Relaxed point defects in CBe2 (Fm-3m)

Each is one defect in a periodic cell, named by the atoms that it adds and removes. Nearby atoms may have rearranged, and its site needn't be the most stable one. Unless it was free, the lattice is the bulk crystal's, which may come from another functional.

One C vacancy (Be72C35, charge -4), loosely relaxed in r2SCAN:
107
Lattice="0 -4.3209 8.6419 8.6419 0 4.3209 -4.3209 8.6419 0" pbc="T T T"
Be 0.036 0.04 0.037
Be -1.068 3.248 1.116
Be -1.06 5.401 1.072
Be -3.195 7.66 1.13
C 2.175 4.311 2.167
C -2.164 4.351 2.188
C 0.025 6.457 2.169
C 2.268 -0.069 2.258
C -0.069 2.263 2.25
Be 1.063 1.067 2.98
Be 1.125 -1.069 3.247
Be -1.067 1.125 3.242
Be 3.249 1.064 3.23
Be 5.429 1.1 3.246
Be 1.061 3.236 3.223
Be 3.239 3.249 3.234
Be 1.095 5.385 3.245
Be 3.242 5.42 3.25
Be 1.123 7.558 3.246
Be -1.072 3.28 3.276
Be -3.242 5.413 3.275
Be -1.071 5.418 3.252
Be -1.032 7.568 3.275
C 0.009 0.02 4.302
C -2.163 2.181 4.346
C 2.187 2.188 4.32
C 6.449 2.227 4.332
C 0.011 4.343 4.348
C 4.324 4.361 4.341
C 2.137 6.442 4.328
C 4.372 0.011 4.352
C -2.137 6.484 4.353
Be 1.101 1.098 5.323
Be 1.081 -1.058 5.4
Be 3.27 -1.068 5.417
Be 5.453 -1.069 5.419
Be -1.07 1.096 5.4
Be 3.268 1.105 5.393
Be 5.459 1.095 5.416
Be 7.663 1.13 5.444
Be -1.074 3.266 5.413
Be 1.096 3.251 5.392
Be 3.254 3.273 5.404
Be 5.413 3.276 5.404
Be -1.063 5.401 5.417
Be 1.086 5.415 5.394
Be 3.25 5.45 5.418
Be 5.414 5.456 5.43
Be 3.3 7.625 5.424
Be -3.229 5.412 5.457
C 0.005 -2.1 6.441
C 4.352 -2.145 6.483
C 2.186 0.036 6.459
C 6.459 0.021 6.539
C 0.016 2.161 6.471
C 4.332 2.188 6.496
C -2.112 4.329 6.454
C 2.166 4.325 6.5
C 4.327 6.453 6.551
Be 1.089 1.078 7.544
Be -1.069 -1.08 7.566
Be 1.122 -1.076 7.564
Be 5.418 -1.054 7.575
Be 7.578 -1.059 7.559
Be 3.282 -1.046 7.565
Be -1.073 1.077 7.573
Be 3.252 1.1 7.562
Be 5.419 1.083 7.584
Be 1.07 3.242 7.559
Be -3.23 3.3 7.621
Be -1.091 3.253 7.572
Be 3.246 3.253 7.583
Be 5.409 3.252 7.589
Be -1.08 5.436 7.568
Be 1.082 5.415 7.572
Be 3.255 5.413 7.592
Be 1.125 -3.191 7.653
C 2.259 -2.062 8.567
C 0.017 -0.015 8.634
C 4.344 0.028 8.646
C -2.105 2.126 8.648
C 2.16 2.154 8.638
C -0.016 4.317 8.632
C 6.473 -2.154 8.655
C 4.32 4.319 8.679
Be 3 -3.254 9.702
Be 5.332 -3.251 9.73
Be 1.069 -1.326 9.699
Be 3.231 -1.088 9.699
Be 5.4 -1.078 9.741
Be 7.574 -1.067 9.716
Be 1.094 1.006 9.726
Be 3.252 1.063 9.733
Be 5.393 1.091 9.731
Be 1.073 3.235 9.719
Be -1.078 3.24 9.754
Be 3.236 3.237 9.759
Be 5.407 3.244 9.769
Be 3.221 5.412 9.766
C 4.321 -2.139 10.815
C 6.486 0.017 10.8
C 4.317 2.124 10.78
C 2.113 4.321 10.765
Be 7.613 -3.22 11.939
Be 5.4 -1.052 11.909
Be 5.409 1.122 11.895
Be 3.267 3.256 11.919

One C vacancy (Be72C35, charge -2), loosely relaxed in r2SCAN:
107
Lattice="0 -4.3209 8.6419 8.6419 0 4.3209 -4.3209 8.6419 0" pbc="T T T"
Be 0.213 0.219 0.213
Be -1.072 3.248 1.096
Be -1.045 5.396 1.079
Be -3.184 7.468 1.132
C 2.211 -0.076 2.2
C -0.069 2.208 2.196
C -2.16 4.34 2.181
C 0.04 6.47 2.174
Be 1.06 1.066 3.022
Be 1.109 -1.069 3.247
Be -1.071 1.109 3.248
Be 3.229 1.064 3.22
Be 1.065 3.235 3.218
Be 3.235 3.245 3.234
Be -1.086 3.257 3.246
Be -1.059 5.411 3.248
Be 1.106 5.393 3.239
Be 5.407 1.103 3.253
Be -3.231 5.408 3.262
Be 3.259 5.428 3.264
Be -1.054 7.556 3.255
Be 1.119 7.572 3.26
C 0.002 0.017 4.303
C 4.341 0.007 4.338
C -2.163 2.178 4.346
C 2.171 2.175 4.306
C 6.432 2.218 4.332
C 0.031 4.342 4.321
C 4.321 4.349 4.339
C -2.139 6.482 4.34
C 2.193 6.509 4.341
Be 1.087 1.099 5.333
Be 3.256 -1.069 5.406
Be 5.432 -1.059 5.426
Be 1.08 -1.049 5.394
Be -1.071 1.095 5.402
Be 3.235 1.099 5.39
Be 5.376 1.095 5.419
Be 7.458 1.133 5.449
Be -1.062 3.266 5.4
Be 1.096 3.253 5.387
Be 3.244 3.263 5.4
Be 5.402 3.262 5.409
Be -3.223 5.419 5.389
Be -1.053 5.412 5.409
Be 1.107 5.429 5.412
Be 3.262 5.433 5.428
Be 5.42 5.389 5.426
Be 3.297 7.618 5.489
C 0.007 -2.104 6.434
C -2.099 4.332 6.445
C 4.349 -2.147 6.482
C 2.175 0.03 6.463
C 6.437 0.019 6.542
C 0.016 2.165 6.474
C 4.321 2.181 6.494
C 2.168 4.327 6.493
C 4.333 6.444 6.544
Be 1.129 -3.186 7.463
Be 3.25 -1.063 7.549
Be 1.09 1.081 7.548
Be -1.078 -1.057 7.562
Be 1.102 -1.071 7.559
Be 5.401 -1.058 7.582
Be 7.564 -1.069 7.586
Be -1.065 1.076 7.574
Be 3.245 1.095 7.568
Be 5.406 1.092 7.592
Be -1.05 3.246 7.565
Be 1.087 3.245 7.563
Be 3.25 3.25 7.58
Be 5.406 3.25 7.584
Be -3.154 3.298 7.621
Be -1.066 5.425 7.569
Be 1.089 5.413 7.576
Be 3.256 5.403 7.588
C 2.208 -2.115 8.565
C 0.017 -0.014 8.636
C 0.006 4.317 8.645
C 6.474 -2.154 8.656
C 4.318 0.025 8.664
C -2.099 2.118 8.656
C 2.171 2.165 8.653
C 4.328 4.321 8.67
Be 3.037 -3.256 9.702
Be 5.351 -3.235 9.736
Be 1.065 -1.294 9.693
Be 3.226 -1.089 9.703
Be 5.391 -1.074 9.741
Be 7.569 -1.064 9.716
Be 1.099 1.02 9.726
Be 3.247 1.071 9.74
Be -1.06 3.243 9.746
Be 1.093 3.23 9.731
Be 5.409 1.105 9.751
Be 3.256 3.252 9.761
Be 5.422 3.258 9.758
Be 3.236 5.422 9.754
C 4.31 -2.151 10.807
C 2.177 0.002 10.81
C 6.482 0.014 10.804
C 4.335 2.187 10.838
C 2.178 4.339 10.83
Be 7.607 -3.163 11.936
Be 5.386 -1.06 11.904
Be 5.423 1.109 11.908
Be 3.289 3.275 11.936

One C vacancy (Be72C35, charge -3, atomic moments summing to 0.7 μB), relaxed in r2SCAN:
107
Lattice="0 -4.3209 8.6419 8.6419 0 4.3209 -4.3209 8.6419 0" pbc="T T T"
Be 0.083 0.086 0.084
Be -1.066 3.248 1.109
Be -1.051 5.4 1.078
Be -3.19 7.56 1.129
C 2.243 -0.073 2.235
C -0.068 2.241 2.23
C -2.162 4.348 2.185
C 2.178 4.318 2.168
C 0.033 6.464 2.172
Be 1.064 1.069 3.001
Be 1.118 -1.066 3.248
Be -1.066 1.12 3.246
Be 3.24 1.062 3.226
Be 1.061 3.237 3.222
Be 3.237 3.247 3.234
Be 1.102 5.392 3.244
Be 5.415 1.103 3.25
Be -1.077 3.27 3.262
Be -3.236 5.413 3.269
Be -1.064 5.416 3.251
Be 3.252 5.42 3.257
Be -1.043 7.563 3.267
Be 1.118 7.567 3.253
C 0.005 0.019 4.305
C 4.358 0.01 4.348
C -2.163 2.181 4.347
C 2.181 2.183 4.314
C 6.442 2.224 4.333
C 0.022 4.345 4.337
C 4.324 4.355 4.341
C -2.138 6.483 4.349
C 2.163 6.475 4.335
Be 1.096 1.1 5.328
Be 1.082 -1.053 5.398
Be 3.262 -1.068 5.413
Be 5.439 -1.063 5.424
Be -1.07 1.097 5.401
Be 3.252 1.102 5.392
Be 5.419 1.097 5.42
Be 7.557 1.132 5.446
Be -1.067 3.266 5.408
Be 1.097 3.253 5.39
Be 3.251 3.267 5.402
Be 5.409 3.27 5.408
Be -3.225 5.417 5.425
Be -1.056 5.407 5.415
Be 1.096 5.424 5.403
Be 3.257 5.438 5.423
Be 5.419 5.424 5.43
Be 3.288 7.61 5.457
C 0.007 -2.102 6.441
C 4.351 -2.145 6.483
C 2.181 0.033 6.462
C 6.451 0.02 6.54
C 0.017 2.163 6.473
C 4.328 2.184 6.495
C -2.107 4.331 6.451
C 2.169 4.328 6.496
C 4.33 6.452 6.546
Be 1.091 1.08 7.547
Be 1.125 -3.192 7.557
Be -1.072 -1.067 7.566
Be 1.114 -1.073 7.566
Be 3.267 -1.054 7.56
Be 5.411 -1.056 7.579
Be 7.572 -1.062 7.575
Be -1.067 1.077 7.574
Be 3.249 1.098 7.565
Be 5.414 1.087 7.589
Be -1.069 3.25 7.569
Be 1.08 3.244 7.561
Be -3.189 3.286 7.61
Be 3.249 3.251 7.58
Be 5.409 3.252 7.585
Be -1.073 5.432 7.57
Be 1.085 5.414 7.574
Be 3.256 5.41 7.589
C 2.237 -2.086 8.566
C 0.018 -0.013 8.636
C 2.166 2.161 8.646
C -0.004 4.317 8.637
C 6.474 -2.154 8.656
C 4.333 0.028 8.655
C -2.101 2.123 8.653
C 4.324 4.321 8.673
Be 3.016 -3.254 9.705
Be 5.339 -3.242 9.733
Be 1.07 -1.308 9.7
Be 3.229 -1.088 9.699
Be 5.396 -1.076 9.742
Be 7.572 -1.066 9.717
Be 1.098 1.014 9.728
Be 3.251 1.069 9.737
Be 5.403 1.097 9.74
Be 1.083 3.234 9.726
Be -1.068 3.245 9.753
Be 3.247 3.246 9.757
Be 5.415 3.252 9.759
Be 3.23 5.418 9.757
C 4.315 -2.144 10.812
C 6.485 0.016 10.803
C 4.327 2.153 10.805
C 2.143 4.332 10.794
Be 7.598 -3.189 11.926
Be 5.393 -1.056 11.906
Be 5.417 1.113 11.902
Be 3.27 3.257 11.917

One interstitial C atom (Be72C37, charge +2), loosely relaxed in r2SCAN:
109
Lattice="0 -4.3209 8.6419 8.6419 0 4.3209 -4.3209 8.6419 0" pbc="T T T"
Be 1.074 1.105 1.078
Be -1.095 3.261 1.113
Be -1.092 5.42 1.118
Be -3.251 7.594 1.093
C 2.149 0.019 2.159
C -0.006 2.184 2.158
C -2.164 4.346 2.164
C 2.147 4.335 2.157
C -0.005 6.494 2.157
Be 1.083 -1.058 3.239
Be 5.395 1.027 3.234
Be -1.086 1.098 3.206
Be 1.077 1.102 3.235
Be 3.221 1.081 3.242
Be -1.078 3.278 3.239
Be 1.064 3.258 3.241
Be 3.198 3.252 3.229
Be 1.067 5.414 3.24
Be 3.205 5.404 3.231
Be -1.084 7.577 3.242
Be 1.073 7.551 3.233
Be -3.24 5.431 3.252
Be -1.083 5.429 3.252
C -0.009 0.025 4.331
C 4.323 0.007 4.314
C 6.479 2.143 4.34
C -2.156 2.217 4.297
C 2.162 2.179 4.318
C 4.333 4.333 4.304
C 0 4.352 4.321
C -2.161 6.508 4.323
C 2.163 6.492 4.315
Be -0.954 1.271 5.296
Be 3.257 -1.055 5.396
Be 5.406 -1.07 5.384
Be 1.118 -1.045 5.405
Be 1.125 1.107 5.406
Be 3.26 1.101 5.395
Be 5.401 1.081 5.397
Be 7.567 1.085 5.398
Be -1.071 3.334 5.402
Be 1.103 3.277 5.393
Be 3.247 3.258 5.401
Be 5.41 3.261 5.432
Be -3.225 5.435 5.397
Be 1.087 5.423 5.394
Be 3.241 5.415 5.396
Be 5.409 5.42 5.435
Be -1.07 5.451 5.404
Be 3.242 7.57 5.384
C 0.018 -2.162 6.478
C 4.33 -2.135 6.479
C 2.176 0.024 6.478
C 6.487 0.013 6.473
C 0.043 2.227 6.479
C 4.33 2.175 6.478
C 2.173 4.339 6.477
C -2.153 4.36 6.483
C 4.321 6.5 6.479
Be 5.416 -1.06 7.517
Be 7.557 -1.061 7.523
Be 5.419 1.097 7.523
Be 1.085 5.411 7.543
Be 3.252 5.406 7.543
Be 1.094 -3.209 7.567
Be 3.257 -1.053 7.556
Be 1.117 -1.049 7.551
Be 1.129 1.102 7.551
Be 3.258 1.099 7.558
Be -3.24 3.315 7.563
Be -1.071 3.331 7.565
Be 1.101 3.27 7.559
Be 3.25 3.254 7.558
Be 5.398 3.274 7.56
Be -1.071 5.448 7.561
Be -0.979 -1.206 7.666
Be -0.954 1.269 7.672
C 0 -4.3 8.637
C 6.486 -2.173 8.612
C 2.158 -2.131 8.637
C -0.016 0.023 8.624
C 2.165 2.169 8.641
C 0.001 4.34 8.64
C 4.323 4.339 8.642
C 4.34 0.015 8.653
C -2.163 2.212 8.665
Be 5.278 -1.23 9.606
Be 7.658 -1.199 9.61
Be 5.304 1.242 9.612
Be 5.395 -3.292 9.715
Be 3.222 -3.232 9.72
Be 1.066 -1.062 9.72
Be 3.194 -1.063 9.726
Be 1.067 1.092 9.722
Be 3.207 1.087 9.727
Be 1.075 3.232 9.717
Be 3.23 3.246 9.711
Be -1.082 3.268 9.736
Be 5.408 3.318 9.726
Be 3.242 5.365 9.715
C 4.279 -2.187 10.799
C 6.438 -0.605 10.797
C 6.53 0.643 10.802
C 4.307 2.2 10.8
C 2.157 4.319 10.795
Be 7.558 -3.279 11.873
Be 3.228 3.244 11.882
Be 5.278 -1.233 11.982
Be 5.308 1.237 11.989

One interstitial C atom (Be72C37, charge -2), loosely relaxed in r2SCAN:
109
Lattice="0 -4.3209 8.6419 8.6419 0 4.3209 -4.3209 8.6419 0" pbc="T T T"
C 0.549 -0.012 0.497
Be -1.065 3.209 1.091
Be -1.066 5.363 1.093
Be 1.25 1.188 1.263
Be -3.077 7.43 1.261
C 0.04 2.216 2.206
C -2.146 4.296 2.185
C 2.17 4.315 2.168
C 0.008 6.46 2.171
C 2.29 -0.008 2.29
Be -1.044 1.08 3.191
Be 5.383 1.082 3.235
Be 3.25 3.23 3.248
Be 1.082 5.386 3.25
Be 3.24 5.36 3.243
Be 1.056 7.563 3.236
Be 1.107 -1.088 3.303
Be 1.108 1.074 3.298
Be 3.28 1.059 3.286
Be -1.054 3.241 3.258
Be 1.086 3.251 3.254
Be -3.232 5.367 3.281
Be -1.082 5.391 3.257
Be -1.044 7.567 3.291
C 0.019 0.012 4.312
C -2.151 2.156 4.329
C 2.181 2.164 4.348
C 6.459 2.228 4.303
C -0.01 4.315 4.35
C 4.315 4.321 4.33
C 2.131 6.416 4.308
C 4.37 -0.001 4.359
C -2.145 6.469 4.356
Be 3.347 7.623 5.249
Be 7.691 1.013 5.264
Be 1.079 -1.074 5.421
Be 3.268 -1.088 5.431
Be 5.467 -1.083 5.398
Be -1.079 1.087 5.392
Be 1.095 1.08 5.419
Be 3.278 1.076 5.425
Be 5.476 1.078 5.398
Be -1.097 3.236 5.416
Be 1.081 3.239 5.414
Be 3.248 3.244 5.407
Be 5.41 3.239 5.393
Be -1.087 5.399 5.43
Be 1.074 5.389 5.388
Be 3.247 5.418 5.402
Be 5.412 5.351 5.421
Be -3.253 5.397 5.478
C -0.016 -2.098 6.446
C 2.178 0 6.488
C 6.531 -0.001 6.461
C 0.001 2.154 6.487
C 4.339 2.158 6.491
C -2.191 4.313 6.518
C 2.162 4.312 6.49
C 4.358 6.409 6.532
C 0.01 6.477 6.489
Be 5.428 -1.088 7.548
Be 7.593 -1.086 7.499
Be 1.072 5.4 7.547
Be 1.094 -1.106 7.576
Be 3.267 -1.077 7.59
Be -1.071 -1.041 7.557
Be -1.07 1.072 7.585
Be 1.092 1.067 7.571
Be 3.259 1.072 7.564
Be 5.438 1.076 7.563
Be -1.135 3.234 7.58
Be 1.062 3.236 7.553
Be 3.245 3.232 7.558
Be 5.419 3.224 7.586
Be -1.126 5.394 7.58
Be 3.262 5.385 7.556
Be 0.991 -3.311 7.728
Be -3.349 3.298 7.714
C 6.485 -2.158 8.622
C 0.026 -0.01 8.649
C 4.351 -0.003 8.628
C 2.159 2.148 8.63
C -0.03 4.312 8.62
C 2.21 -2.105 8.669
C -2.118 2.083 8.675
C 4.323 4.299 8.666
Be 3.284 -3.253 9.742
Be 5.385 -3.256 9.688
Be 3.259 -1.075 9.728
Be 5.423 -1.08 9.72
Be 7.573 -1.055 9.697
Be 1.1 -1.05 9.734
Be 1.092 1.081 9.73
Be 3.254 1.06 9.724
Be 5.395 1.071 9.72
Be -1.043 3.23 9.743
Be 3.233 3.237 9.679
Be 1.061 3.253 9.693
Be 3.235 5.4 9.674
Be 5.384 3.231 9.788
C 2.053 4.32 10.689
C 4.333 -2.149 10.806
C 6.486 0.014 10.793
C 4.3 2.095 10.772
Be 7.417 -3.121 11.717
Be 3.09 3.122 11.715
Be 5.407 -1.052 11.885
Be 5.406 1.102 11.887
C 3.791 4.319 12.482

One interstitial C atom (Be72C37, charge -4), loosely relaxed in r2SCAN:
109
Lattice="0 -4.3209 8.6419 8.6419 0 4.3209 -4.3209 8.6419 0" pbc="T T T"
C -0.013 0.021 0.018
Be 1.083 1.081 1.071
Be -1.074 3.244 1.074
Be -1.089 5.416 1.085
Be -3.234 7.559 1.101
C 0.02 2.155 2.143
C 2.164 0.029 2.169
C -2.159 4.321 2.157
C 2.152 4.301 2.163
C 0.032 6.491 2.172
Be 1.081 -1.081 3.228
Be -1.085 1.083 3.215
Be 1.079 1.083 3.236
Be 3.229 1.098 3.222
Be 5.398 1.083 3.24
Be -1.086 3.226 3.217
Be 1.074 3.24 3.233
Be 3.24 3.246 3.236
Be -3.244 5.398 3.241
Be -1.07 5.399 3.236
Be 1.092 5.407 3.241
Be 3.217 5.411 3.24
Be -1.08 7.569 3.228
Be 1.088 7.559 3.241
C 0.015 -0.021 4.299
C 4.322 -0.001 4.318
C 6.472 2.14 4.35
C 2.173 2.159 4.294
C 0.021 4.34 4.299
C 4.304 4.302 4.336
C -2.149 6.5 4.287
C 2.151 6.482 4.343
Be 1.078 -1.08 5.388
Be 3.247 -1.085 5.397
Be 5.415 -1.099 5.415
Be -1.134 1.15 5.449
Be 1.097 1.084 5.392
Be 3.235 1.082 5.395
Be 5.404 1.071 5.409
Be 7.563 1.081 5.409
Be 1.106 3.231 5.396
Be 3.231 3.234 5.395
Be 5.393 3.243 5.4
Be -3.225 5.409 5.408
Be -1.077 5.421 5.4
Be 1.083 5.396 5.401
Be 3.25 5.402 5.404
Be 5.41 5.417 5.418
Be 3.245 7.559 5.4
Be -1.13 3.18 5.458
C 0.002 -2.162 6.479
C 4.347 -2.143 6.476
C 2.177 -0.031 6.469
C 6.48 -0.029 6.468
C -2.16 2.154 6.477
C 0.247 2.16 6.452
C 4.292 2.15 6.464
C 2.172 4.341 6.473
C -2.141 4.572 6.475
C 4.304 6.487 6.493
Be 1.099 -3.223 7.546
Be -1.094 -1.093 7.549
Be 1.089 1.091 7.54
Be -1.171 1.151 7.475
Be -3.181 3.166 7.507
Be -1.167 3.183 7.478
Be 1.091 3.23 7.539
Be 5.412 3.227 7.55
Be 1.076 -1.076 7.563
Be 3.246 -1.082 7.556
Be 5.397 -1.083 7.563
Be 7.562 -1.082 7.566
Be 3.242 1.074 7.565
Be 5.41 1.079 7.551
Be 3.243 3.247 7.565
Be -1.078 5.421 7.55
Be 1.086 5.395 7.565
Be 3.232 5.411 7.554
C 6.493 2.147 8.389
C 6.476 -2.179 8.622
C 4.305 -0.019 8.626
C 2.162 2.16 8.639
C 4.305 4.338 8.622
C 2.169 -2.143 8.656
C 0.018 -0.018 8.655
C 0.02 4.34 8.654
C -2.168 2.177 8.888
Be 3.248 -3.239 9.716
Be 5.399 -3.241 9.723
Be 1.092 -1.091 9.724
Be 3.238 -1.075 9.714
Be 5.403 -1.106 9.729
Be 7.546 -1.102 9.732
Be 1.082 1.074 9.713
Be 3.233 1.09 9.739
Be -1.085 3.243 9.727
Be 1.082 3.246 9.713
Be 3.234 3.23 9.738
Be 3.249 5.395 9.715
Be 5.49 1.126 9.798
Be 5.494 3.158 9.804
C 4.297 -2.179 10.803
C 6.465 -0.259 10.804
C 4.076 2.162 10.826
C 2.147 4.351 10.81
Be 5.45 1.136 11.819
Be 7.567 -3.244 11.891
Be 5.401 -1.104 11.878
Be 3.227 3.236 11.887

One interstitial C atom (Be72C37, charge +1, atomic moments summing to 0.8 μB), loosely relaxed in r2SCAN:
109
Lattice="0 -4.3209 8.6419 8.6419 0 4.3209 -4.3209 8.6419 0" pbc="T T T"
Be 1.074 1.108 1.078
Be -1.09 3.257 1.108
Be -1.088 5.426 1.113
Be -3.24 7.598 1.094
C 2.149 0.025 2.169
C 0.001 2.184 2.156
C -2.161 4.356 2.155
C -0.001 6.496 2.162
Be 1.074 -1.052 3.242
Be 5.391 1.023 3.241
Be -1.087 1.103 3.203
Be 1.077 1.104 3.237
Be 3.219 1.082 3.242
Be -1.08 3.284 3.23
Be 1.075 3.257 3.239
Be 3.224 3.252 3.228
Be -3.242 5.433 3.248
Be -1.079 5.43 3.248
Be 1.081 5.414 3.239
Be 3.238 5.403 3.229
Be 1.075 7.549 3.235
Be -1.086 7.58 3.245
C -0.023 0.027 4.329
C 4.318 0.002 4.32
C -2.152 2.247 4.261
C 2.162 2.179 4.318
C 4.347 4.332 4.307
C 0.006 4.357 4.316
C -2.168 6.51 4.321
C 2.171 6.491 4.315
C 6.476 2.112 4.376
Be -1.004 1.281 5.287
Be 3.243 -1.055 5.397
Be 5.403 -1.071 5.388
Be 1.086 -1.044 5.407
Be 1.1 1.107 5.408
Be 3.249 1.102 5.397
Be 5.403 1.075 5.406
Be 7.559 1.079 5.403
Be -1.067 3.336 5.396
Be 1.105 3.277 5.394
Be 3.247 3.255 5.399
Be 5.411 3.256 5.433
Be -3.233 5.436 5.397
Be 1.089 5.421 5.391
Be 3.25 5.411 5.394
Be 5.414 5.429 5.433
Be -1.072 5.452 5.401
Be 3.245 7.568 5.388
C 0.003 -2.164 6.478
C 4.324 -2.137 6.475
C 2.163 0.023 6.48
C 6.485 0.003 6.481
C 0.041 2.236 6.475
C 4.323 2.175 6.48
C 2.175 4.334 6.467
C -2.154 4.363 6.48
C 4.322 6.5 6.479
Be 5.411 -1.067 7.523
Be 7.552 -1.07 7.524
Be 5.414 1.101 7.529
Be 1.093 5.407 7.539
Be 3.243 5.403 7.542
Be 1.089 -3.207 7.563
Be 3.248 -1.051 7.558
Be 1.082 -1.047 7.551
Be 1.102 1.101 7.551
Be 3.251 1.097 7.56
Be -3.235 3.313 7.567
Be -1.07 3.331 7.569
Be 1.1 3.269 7.552
Be 3.249 3.251 7.559
Be 5.407 3.28 7.555
Be -1.071 5.449 7.561
Be -1.055 -1.2 7.659
Be -1.013 1.275 7.665
C 0.002 -4.3 8.639
C 6.483 -2.205 8.586
C 2.158 -2.13 8.636
C -0.026 0.024 8.627
C 2.165 2.168 8.642
C 0.001 4.34 8.639
C 4.322 4.338 8.639
C 4.35 0.014 8.651
C -2.159 2.244 8.692
Be 5.336 -1.237 9.613
Be 7.596 -1.193 9.613
Be 5.379 1.239 9.619
Be 5.393 -3.293 9.709
Be 3.224 -3.231 9.726
Be 1.073 -1.059 9.718
Be 3.222 -1.063 9.727
Be 1.075 1.09 9.72
Be 3.241 1.085 9.727
Be 1.074 3.231 9.717
Be 3.234 3.245 9.715
Be -1.09 3.273 9.739
Be 5.409 3.314 9.716
Be 3.238 5.367 9.711
C 4.283 -2.197 10.804
C 6.413 -0.625 10.802
C 2.161 0.015 10.798
C 6.552 0.663 10.798
C 4.321 2.203 10.8
C 2.156 4.317 10.798
Be 7.556 -3.276 11.883
Be 3.236 3.244 11.881
Be 5.327 -1.243 11.992
Be 5.369 1.232 11.986

One interstitial C atom (Be72C37, charge -1, atomic moments summing to 0.5 μB), loosely relaxed in r2SCAN:
109
Lattice="0 -4.3209 8.6419 8.6419 0 4.3209 -4.3209 8.6419 0" pbc="T T T"
C 0.528 -0.006 0.484
Be -1.067 3.228 1.09
Be -1.065 5.378 1.094
Be 1.257 1.197 1.253
Be -3.069 7.43 1.255
C 0.032 2.2 2.197
C -2.148 4.301 2.178
C 2.17 4.316 2.168
C 0.008 6.463 2.17
C 2.281 -0.008 2.282
Be -1.05 1.077 3.209
Be 5.374 1.077 3.233
Be 3.247 3.225 3.247
Be 1.081 5.387 3.25
Be 3.242 5.358 3.245
Be 1.048 7.562 3.234
Be 1.106 -1.086 3.305
Be 1.108 1.071 3.3
Be 3.274 1.059 3.286
Be -1.062 3.238 3.256
Be 1.085 3.244 3.254
Be -3.232 5.375 3.271
Be -1.081 5.392 3.255
Be -1.048 7.565 3.289
C 0.017 0.007 4.32
C -2.151 2.156 4.328
C 2.178 2.161 4.346
C 6.462 2.211 4.311
C -0.006 4.313 4.342
C 4.319 4.317 4.328
C 2.134 6.427 4.312
C 4.364 -0.003 4.357
C -2.147 6.469 4.353
Be 7.657 1.068 5.31
Be 3.329 7.567 5.303
Be 1.084 -1.077 5.423
Be 3.265 -1.088 5.43
Be 5.453 -1.084 5.4
Be -1.075 1.085 5.398
Be 1.094 1.079 5.423
Be 3.272 1.073 5.426
Be 5.457 1.074 5.402
Be -1.09 3.234 5.413
Be 1.083 3.239 5.412
Be 3.247 3.236 5.405
Be 5.407 3.232 5.398
Be -1.084 5.399 5.425
Be 1.074 5.391 5.391
Be 3.245 5.4 5.401
Be 5.41 5.353 5.415
Be -3.247 5.397 5.456
C -0.008 -2.115 6.458
C 2.176 -0.002 6.492
C 6.531 -0.002 6.461
C 0.003 2.156 6.487
C 4.338 2.155 6.491
C -2.191 4.314 6.517
C 2.165 4.313 6.486
C 4.349 6.426 6.52
C 0.01 6.477 6.489
Be 7.588 -1.086 7.522
Be 1.076 5.4 7.548
Be 1.096 -1.089 7.577
Be 3.266 -1.08 7.587
Be 5.425 -1.088 7.553
Be -1.069 -1.042 7.563
Be -1.066 1.079 7.58
Be 1.094 1.076 7.572
Be 3.258 1.073 7.567
Be 5.431 1.077 7.564
Be -1.117 3.237 7.576
Be 1.069 3.238 7.552
Be 3.246 3.232 7.556
Be 5.416 3.226 7.58
Be -1.112 5.395 7.577
Be 3.257 5.389 7.555
Be 1.011 -3.256 7.675
Be -3.316 3.244 7.668
C 6.488 -2.158 8.625
C 0.022 -0.006 8.65
C 4.347 -0.002 8.636
C 2.162 2.151 8.632
C -0.023 4.314 8.621
C 2.207 -2.115 8.666
C -2.122 2.1 8.667
C 4.324 4.305 8.658
Be 3.293 -3.25 9.744
Be 5.389 -3.254 9.689
Be 3.26 -1.076 9.728
Be 5.421 -1.081 9.723
Be 7.573 -1.064 9.708
Be 1.099 -1.046 9.733
Be 1.093 1.086 9.731
Be 3.256 1.067 9.724
Be 5.402 1.073 9.722
Be -1.034 3.235 9.745
Be 3.233 3.24 9.678
Be 1.067 3.252 9.692
Be 3.234 5.397 9.673
Be 5.391 3.234 9.769
C 2.06 4.319 10.696
C 4.333 -2.152 10.808
C 6.489 0.01 10.8
C 4.309 2.111 10.781
Be 7.41 -3.119 11.723
Be 3.083 3.114 11.725
Be 5.406 -1.066 11.884
Be 5.408 1.083 11.888
C 3.813 4.317 12.495
